Relaxed structures from a DFT study of a stack of amorphous SiO2 on β-Ga2O3(001)

They can include metastable forms and reference structures, such as a clean host or a free molecule. Learned potentials proposed many of the starting structures, and made any amorphous part.

A periodic cell (Ga64O182Si43), relaxed in r2SCAN:
289
Lattice="12.1592 0 0 0 12.2574 0 0 0 24.4534" pbc="T T T"
Ga 9.326 1.448 0.205
O 9.007 3.449 0.312
Ga 2.114 7.144 0.307
O 5.659 4.548 0.474
O 5.272 9.725 0.497
O 2.016 9.841 0.511
O 7.785 9.517 0.562
O 11.084 9.621 0.617
O 3.148 3.259 0.667
O 0.205 3.377 0.702
Ga 8.005 6.438 1.038
Ga 11.123 6.378 0.971
Ga 3.295 0.491 1.138
Ga 6.402 0.325 1.197
Ga 0.041 0.361 1.249
Ga 4.772 6.268 1.16
O 0.497 7.431 1.178
O 7.819 1.486 1.283
O 6.367 7.239 1.304
O 9.573 7.417 1.269
O 4.916 1.413 1.422
O 10.69 1.468 1.44
O 3.536 7.688 1.387
O 1.646 1.241 1.504
Ga 3.588 9.535 1.602
Ga 9.451 9.345 1.673
Ga 4.732 3.254 1.85
Ga 0.384 9.281 1.848
Ga 6.428 9.056 1.934
Ga 1.728 3.133 1.964
Ga 7.928 3.228 1.981
Ga 11 3.214 2.027
O 7.907 5.101 2.415
O 10.894 5.096 2.394
O 3.468 11.297 2.37
O 9.421 11.073 2.473
O 0.291 11.222 2.477
O 6.417 11.288 2.533
O 1.762 4.95 2.592
O 4.708 5.09 2.63
O 6.357 3.078 3.121
O 11.019 9.076 3.136
O 3.318 2.934 3.247
O 9.405 3.074 3.226
O 7.886 9.044 3.153
O 1.835 9.206 3.162
O 4.917 9.181 3.168
O 0.235 2.955 3.311
Ga 10.883 10.992 3.802
Ga 4.929 11.099 3.848
Ga 7.958 11.067 3.767
Ga 3.227 4.918 3.898
Ga 0.355 4.953 3.899
Ga 6.294 4.957 3.902
Ga 9.405 4.996 3.855
Ga 1.792 11.04 3.883
O 7.904 0.773 4.13
O 1.838 0.673 4.246
O 10.929 0.672 4.175
O 0.303 6.846 4.156
O 3.314 6.834 4.205
O 6.322 6.838 4.157
O 9.397 6.85 4.164
O 4.874 0.737 4.268
Ga 6.39 1.722 4.5
Ga 9.441 1.66 4.527
Ga 1.814 7.847 4.454
Ga 4.808 7.842 4.487
Ga 7.864 7.795 4.511
Ga 10.935 7.814 4.473
Ga 0.292 1.593 4.591
Ga 3.334 1.675 4.607
O 7.863 4.594 5.008
O 10.928 4.62 4.992
O 0.266 10.702 5.03
O 3.374 10.703 4.992
O 6.425 10.697 5.012
O 9.401 10.675 5.023
O 1.799 4.515 5.146
O 4.816 4.47 5.056
O 10.916 8.221 6.249
O 0.271 2.139 6.315
O 9.451 2.13 6.31
O 6.394 2.162 6.29
O 1.845 8.182 6.269
O 7.841 8.197 6.265
O 4.839 8.253 6.264
O 3.323 2.095 6.399
Ga 4.841 4.988 6.784
Ga 7.877 5.037 6.8
Ga 10.907 5.053 6.764
Ga 0.289 11.09 6.838
Ga 3.339 11.121 6.786
Ga 6.407 11.132 6.777
Ga 9.402 11.111 6.8
Ga 1.805 5.026 6.886
O 7.899 12.181 7.033
O 0.276 5.999 7.123
O 6.337 5.965 7.105
O 9.391 6.005 7.124
O 1.822 12.106 7.08
O 3.35 5.963 7.159
O 4.867 12.101 7.168
O 10.925 12.078 7.177
Ga 4.897 1.721 7.436
Ga 7.927 1.784 7.449
Ga 0.268 7.934 7.419
Ga 3.347 7.882 7.446
Ga 9.393 7.934 7.433
Ga 1.745 1.695 7.546
Ga 10.947 1.693 7.521
Ga 6.349 7.892 7.455
O 0.473 9.719 8.01
O 9.289 9.747 7.994
O 4.892 3.639 8.119
O 7.877 3.7 8.129
O 10.79 3.751 8.123
O 3.389 9.814 8.136
O 6.321 9.818 8.084
O 1.829 3.659 8.2
O 0.27 1.692 8.822
O 4.846 7.735 8.821
O 7.822 7.679 8.8
O 10.937 7.698 8.83
O 6.37 1.661 8.905
O 9.409 1.662 8.948
O 1.885 7.662 8.928
O 3.274 1.619 9.017
Ga 0.14 3.496 9.284
Ga 3.437 3.474 9.359
Ga 1.824 9.569 9.431
Ga 7.947 9.648 9.406
Ga 6.359 3.589 9.479
Ga 9.346 3.573 9.515
Ga 4.871 9.74 9.496
O 7.948 11.53 9.639
O 3.269 5.226 9.823
O 0.284 5.287 9.773
O 1.801 11.479 9.817
O 6.318 5.429 9.931
O 9.309 5.428 10.07
Ga 4.758 6.349 10.079
Ga 10.936 6.278 10.073
O 4.934 11.68 10.092
Ga 6.553 0.273 10.159
Ga 1.831 6.302 10.237
Ga 10.803 9.145 10.211
O 10.828 11.448 10.229
Ga 3.263 0.205 10.288
Ga 9.396 0.251 10.26
Ga 7.798 6.558 10.306
O 6.38 9.458 10.605
O 7.799 3.341 10.713
O 9.113 9.178 10.722
O 0.39 9.447 10.693
O 4.777 3.237 10.796
O 11.056 3.152 10.754
O 3.396 9.426 10.756
Ga 0.353 11.313 10.936
O 8.035 0.952 11.494
O 3.893 6.988 11.505
O 10.902 7.449 11.466
O 7.125 7.297 11.832
O 1.269 6.289 11.915
O 2.926 0.44 12.03
Si 7.735 2.464 12.094
Si 3.678 8.475 12.088
Si 6.58 8.801 12.099
O 1.009 2.272 12.249
Si 11.57 2.579 12.205
Si 4.882 3.17 12.442
O 10.691 1.223 12.467
O 6.218 2.236 12.639
O 0.287 11.576 12.699
O 5.084 8.915 12.769
Si 2.301 1.534 13.003
O 7.512 9.746 13.017
O 3.5 2.662 13.108
O 8.671 3.309 13.113
Si 10.634 7.298 13.058
O 2.401 8.384 13.093
O 5.327 4.552 13.171
O 9.829 5.868 13.16
O 9.812 11.138 13.179
Si 1.43 7.066 13.293
Si 11.078 12.121 13.331
O 11.235 3.66 13.351
O 9.743 8.499 13.646
Si 9.81 4.344 13.706
O 12.071 7.371 13.819
Si 8.936 9.894 13.756
O 2.112 6.082 14.37
O 1.872 0.952 14.469
Si 5.316 4.99 14.735
O 5.54 6.602 14.813
O 11.482 0.256 14.851
O 3.902 4.461 15.34
O 9.648 4.462 15.285
O 8.65 10.311 15.296
Si 0.849 0.105 15.431
Si 2.466 5.157 15.623
O 6.518 4.357 15.653
O 1.216 10.797 15.664
O 1.248 4.135 15.98
O 6.944 8.569 16.079
Si 5.801 7.454 16.184
O 11.429 9.13 16.258
O 9.832 6.987 16.352
O 1.837 8.466 16.545
Si 9.79 5.385 16.599
O 4.415 8.172 16.552
Si 7.941 9.726 16.62
Si 0.753 9.64 16.697
O 2.711 6.083 16.917
O 0.833 0.611 16.962
Si 6.887 4.879 17.167
Si 3.041 7.632 17.192
Si 10.424 8.251 17.187
Si 0.238 4.035 17.262
O 11.228 5.134 17.262
O 6.224 6.361 17.316
O 11.598 2.648 17.386
O 8.478 4.984 17.454
O 7.145 10.856 17.454
O 9.113 9.13 17.586
Si 11.972 1.224 18.044
O 10.576 0.454 18.336
O 6.25 3.892 18.259
O 0.667 9.935 18.323
O 11.297 7.845 18.512
O 1.098 4.227 18.582
O 3.227 7.713 18.776
O 5.546 0.149 18.937
O 3.698 4.121 18.942
Si 6.907 11.544 18.905
O 8.075 0.389 19.181
O 3.192 1.133 19.387
Si 0.086 8.844 19.419
O 0.564 1.273 19.471
Si 5.208 3.931 19.487
Si 9.616 0.536 19.648
Si 2.26 4.29 19.665
Si 4.688 0.994 20.005
O 6.725 10.357 20.002
O 5.311 2.491 20.239
Si 2.625 7.253 20.202
Si 1.908 1.495 20.315
O 1.273 8.154 20.292
O 5.533 5.247 20.391
O 2.154 5.718 20.386
O 10.01 1.904 20.464
O 11.287 9.476 20.524
O 9.821 11.543 20.615
O 2.03 3.069 20.704
O 6.469 7.737 20.763
O 8.72 9.069 20.953
Si 7.112 9.196 21.062
Si 5.385 6.632 21.241
O 3.932 7.348 21.168
Si 9.963 10.064 21.191
O 4.532 0.178 21.412
O 1.959 0.563 21.638
Si 10.114 2.466 21.984
O 9.334 3.895 22.111
Si 3.237 12.06 22.34
O 2.971 10.443 22.41
O 11.57 2.918 22.606
O 6.627 9.609 22.553
O 4.244 3.879 22.811
O 5.664 6.096 22.77
O 10.049 10.25 22.795
O 9.427 1.324 22.903
O 6.967 3.681 22.915
O 0.447 9.948 22.9
O 1.567 4.235 23.151
O 2.163 7.975 23.157
Si 5.664 4.541 23.28
Si 1.949 9.552 23.302
Si 8.436 4.252 23.392
Si 0.035 4.011 23.647
Si 11.339 10.502 23.71
O 3.434 0.268 23.84
Si 3.015 4.222 23.811
O 8.302 5.771 23.842
O 11.397 5.395 23.892
Si 6.611 10.195 24.044
O 6.703 11.794 24.057
O 11.601 12.027 24.114
O 3.262 5.711 24.434

A periodic cell (Ga64O182Si43), relaxed in HSE06:
289
Lattice="12.1592 0 0 0 12.2574 0 0 0 24.4534" pbc="T T T"
Ga 9.319 1.469 0.206
O 8.986 3.452 0.306
Ga 2.119 7.163 0.303
O 5.644 4.553 0.473
O 5.285 9.722 0.499
O 2.026 9.835 0.507
O 7.787 9.515 0.567
O 11.086 9.623 0.62
O 3.144 3.266 0.675
O 0.205 3.385 0.705
Ga 8.006 6.434 1.032
Ga 11.127 6.382 0.973
Ga 3.294 0.495 1.133
Ga 6.402 0.331 1.199
Ga 0.041 0.363 1.25
Ga 4.769 6.267 1.164
O 0.501 7.437 1.175
O 7.816 1.493 1.284
O 6.369 7.232 1.305
O 9.573 7.415 1.266
O 4.914 1.417 1.419
O 10.693 1.479 1.426
O 3.544 7.697 1.38
O 1.645 1.243 1.505
Ga 3.605 9.543 1.583
Ga 9.452 9.344 1.669
Ga 4.724 3.255 1.855
Ga 6.43 9.044 1.934
Ga 0.381 9.282 1.856
Ga 1.725 3.134 1.968
Ga 7.928 3.231 1.987
Ga 11.006 3.216 2.033
O 7.91 5.1 2.41
O 10.892 5.095 2.392
O 3.478 11.295 2.356
O 9.418 11.059 2.479
O 0.287 11.223 2.478
O 6.416 11.298 2.535
O 1.759 4.939 2.609
O 4.706 5.086 2.632
O 6.357 3.081 3.124
O 11.019 9.076 3.141
O 9.406 3.075 3.225
O 7.878 9.042 3.156
O 1.819 9.21 3.174
O 4.921 9.182 3.167
O 3.317 2.934 3.254
O 0.233 2.953 3.316
Ga 9.404 5 3.85
Ga 10.877 10.992 3.802
Ga 4.927 11.101 3.842
Ga 7.953 11.068 3.764
Ga 3.225 4.918 3.903
Ga 0.357 4.952 3.91
Ga 6.288 4.957 3.906
Ga 1.782 11.035 3.892
O 7.901 0.778 4.129
O 1.836 0.671 4.244
O 10.924 0.675 4.165
O 0.3 6.845 4.156
O 3.312 6.837 4.198
O 6.318 6.837 4.152
O 9.395 6.852 4.16
O 4.871 0.74 4.265
Ga 6.386 1.718 4.497
Ga 9.439 1.659 4.522
Ga 1.811 7.842 4.451
Ga 4.806 7.841 4.482
Ga 7.859 7.788 4.505
Ga 10.933 7.809 4.471
Ga 0.29 1.584 4.587
Ga 3.33 1.669 4.607
O 7.862 4.607 5.005
O 10.925 4.631 4.992
O 0.258 10.717 5.034
O 3.371 10.716 4.991
O 6.419 10.71 5.01
O 9.396 10.689 5.021
O 4.813 4.484 5.06
O 1.799 4.528 5.154
O 10.913 8.206 6.247
O 0.27 2.127 6.308
O 9.45 2.121 6.304
O 6.39 2.154 6.286
O 1.844 8.169 6.265
O 4.836 8.241 6.26
O 7.834 8.18 6.26
O 3.321 2.083 6.4
Ga 4.837 4.994 6.789
Ga 7.872 5.043 6.796
Ga 10.903 5.059 6.764
Ga 0.285 11.094 6.843
Ga 3.336 11.125 6.787
Ga 6.401 11.136 6.776
Ga 9.394 11.117 6.796
Ga 1.803 5.028 6.895
O 7.891 12.182 7.033
O 0.272 5.996 7.13
O 6.334 5.964 7.106
O 9.387 6.003 7.123
O 1.82 12.104 7.087
O 3.346 5.962 7.167
O 4.863 12.102 7.167
O 10.919 12.074 7.174
Ga 4.896 1.721 7.433
Ga 7.924 1.786 7.442
Ga 0.267 7.933 7.411
Ga 3.345 7.884 7.443
Ga 9.386 7.934 7.426
Ga 1.741 1.695 7.544
Ga 10.945 1.688 7.513
Ga 6.346 7.894 7.453
O 0.481 9.713 7.999
O 9.271 9.745 7.973
O 4.885 3.639 8.118
O 7.867 3.7 8.119
O 10.784 3.755 8.121
O 3.388 9.813 8.13
O 6.314 9.818 8.076
O 1.825 3.661 8.206
O 0.264 1.698 8.802
O 4.844 7.735 8.816
O 7.822 7.682 8.8
O 10.931 7.692 8.83
O 6.36 1.667 8.905
O 9.399 1.671 8.937
O 1.883 7.663 8.925
O 3.264 1.623 9.027
Ga 0.128 3.49 9.283
Ga 3.436 3.474 9.36
Ga 1.821 9.569 9.429
Ga 7.95 9.656 9.399
Ga 6.352 3.589 9.479
Ga 9.333 3.573 9.496
Ga 4.87 9.739 9.493
O 7.94 11.54 9.632
O 3.264 5.227 9.827
O 0.272 5.281 9.777
O 1.802 11.469 9.835
O 6.308 5.429 9.924
O 9.301 5.423 10.061
Ga 10.925 6.269 10.066
Ga 4.75 6.351 10.074
O 4.929 11.684 10.091
Ga 6.545 0.277 10.153
Ga 9.385 0.262 10.248
Ga 1.818 6.294 10.215
Ga 10.806 9.11 10.218
O 10.832 11.5 10.233
Ga 3.259 0.204 10.292
Ga 7.786 6.552 10.294
O 6.384 9.465 10.595
O 7.797 3.343 10.705
O 9.123 9.217 10.71
O 3.402 9.41 10.748
O 0.378 9.455 10.68
O 11.074 3.136 10.76
O 4.774 3.245 10.804
Ga 0.339 11.315 10.939
O 8.033 0.964 11.481
O 3.925 6.987 11.518
O 10.882 7.441 11.459
O 7.139 7.312 11.817
O 1.275 6.322 11.894
O 2.921 0.448 12.031
Si 7.738 2.471 12.088
Si 3.694 8.472 12.084
Si 6.59 8.81 12.088
Si 11.577 2.583 12.22
O 1.015 2.278 12.282
Si 4.886 3.168 12.448
O 10.698 1.238 12.504
O 6.225 2.24 12.634
O 0.278 11.577 12.701
O 5.097 8.927 12.759
Si 2.307 1.53 13.017
O 7.521 9.752 13.007
O 3.512 2.649 13.117
O 8.672 3.323 13.101
Si 10.633 7.306 13.056
O 2.418 8.387 13.091
O 5.331 4.543 13.183
O 9.83 5.881 13.171
O 9.812 11.151 13.199
O 11.234 3.682 13.343
Si 1.435 7.079 13.277
Si 11.082 12.128 13.344
O 9.749 8.512 13.64
Si 9.808 4.353 13.703
O 12.076 7.39 13.795
Si 8.937 9.902 13.757
O 2.095 6.082 14.353
O 1.886 0.937 14.48
Si 5.313 4.983 14.744
O 5.553 6.59 14.827
O 11.495 0.251 14.863
O 3.889 4.47 15.33
O 9.643 4.462 15.281
O 8.637 10.307 15.295
Si 0.858 0.096 15.438
Si 2.457 5.168 15.609
O 6.501 4.34 15.669
O 1.214 10.79 15.677
O 1.242 4.149 15.971
O 6.952 8.558 16.093
Si 5.815 7.443 16.194
O 11.444 9.103 16.267
O 9.834 6.972 16.367
Si 9.789 5.371 16.603
O 4.432 8.163 16.561
O 1.86 8.482 16.556
Si 7.945 9.72 16.623
Si 0.757 9.633 16.709
O 2.708 6.095 16.896
O 0.841 0.602 16.967
Si 6.888 4.865 17.173
Si 3.053 7.633 17.191
Si 10.429 8.237 17.193
Si 0.245 4.033 17.258
O 11.222 5.116 17.267
O 6.238 6.35 17.321
O 11.62 2.642 17.382
O 8.478 4.963 17.452
O 7.153 10.846 17.465
O 9.124 9.127 17.577
Si 11.981 1.22 18.043
O 10.58 0.466 18.337
O 6.256 3.884 18.27
O 0.657 9.922 18.332
O 11.293 7.834 18.521
O 1.114 4.232 18.568
O 3.234 7.698 18.773
O 5.559 0.145 18.946
Si 6.914 11.534 18.913
O 3.708 4.121 18.952
O 8.087 0.368 19.196
O 3.203 1.128 19.386
Si 0.084 8.828 19.424
O 0.575 1.262 19.466
Si 5.216 3.927 19.495
Si 9.627 0.53 19.654
Si 2.265 4.286 19.659
Si 4.695 0.991 20.007
O 6.724 10.348 20.008
O 5.315 2.486 20.242
Si 2.63 7.242 20.195
Si 1.916 1.49 20.306
O 1.278 8.139 20.282
O 5.545 5.242 20.396
O 2.155 5.711 20.381
O 10.011 1.897 20.472
O 11.29 9.447 20.538
O 9.855 11.532 20.605
O 2.029 3.064 20.689
O 6.474 7.737 20.776
O 8.722 9.076 20.962
Si 7.116 9.195 21.071
Si 5.39 6.628 21.24
O 3.937 7.336 21.156
Si 9.975 10.058 21.195
O 4.534 0.181 21.414
O 1.966 0.566 21.631
Si 10.109 2.47 21.986
O 9.316 3.89 22.106
Si 3.237 12.067 22.338
O 2.968 10.453 22.41
O 11.558 2.934 22.611
O 6.636 9.611 22.56
O 4.233 3.885 22.82
O 5.655 6.095 22.769
O 10.06 10.252 22.795
O 9.433 1.33 22.909
O 6.952 3.685 22.916
O 0.451 9.943 22.905
O 1.565 4.232 23.157
O 2.175 7.985 23.154
Si 5.652 4.546 23.284
Si 1.954 9.558 23.301
Si 8.421 4.251 23.386
Si 0.033 4.016 23.651
Si 11.347 10.5 23.713
O 3.428 0.273 23.836
Si 3.009 4.228 23.822
O 8.293 5.768 23.836
O 11.402 5.4 23.898
Si 6.619 10.195 24.049
O 6.705 11.79 24.066
O 11.617 12.018 24.118
O 3.25 5.714 24.447
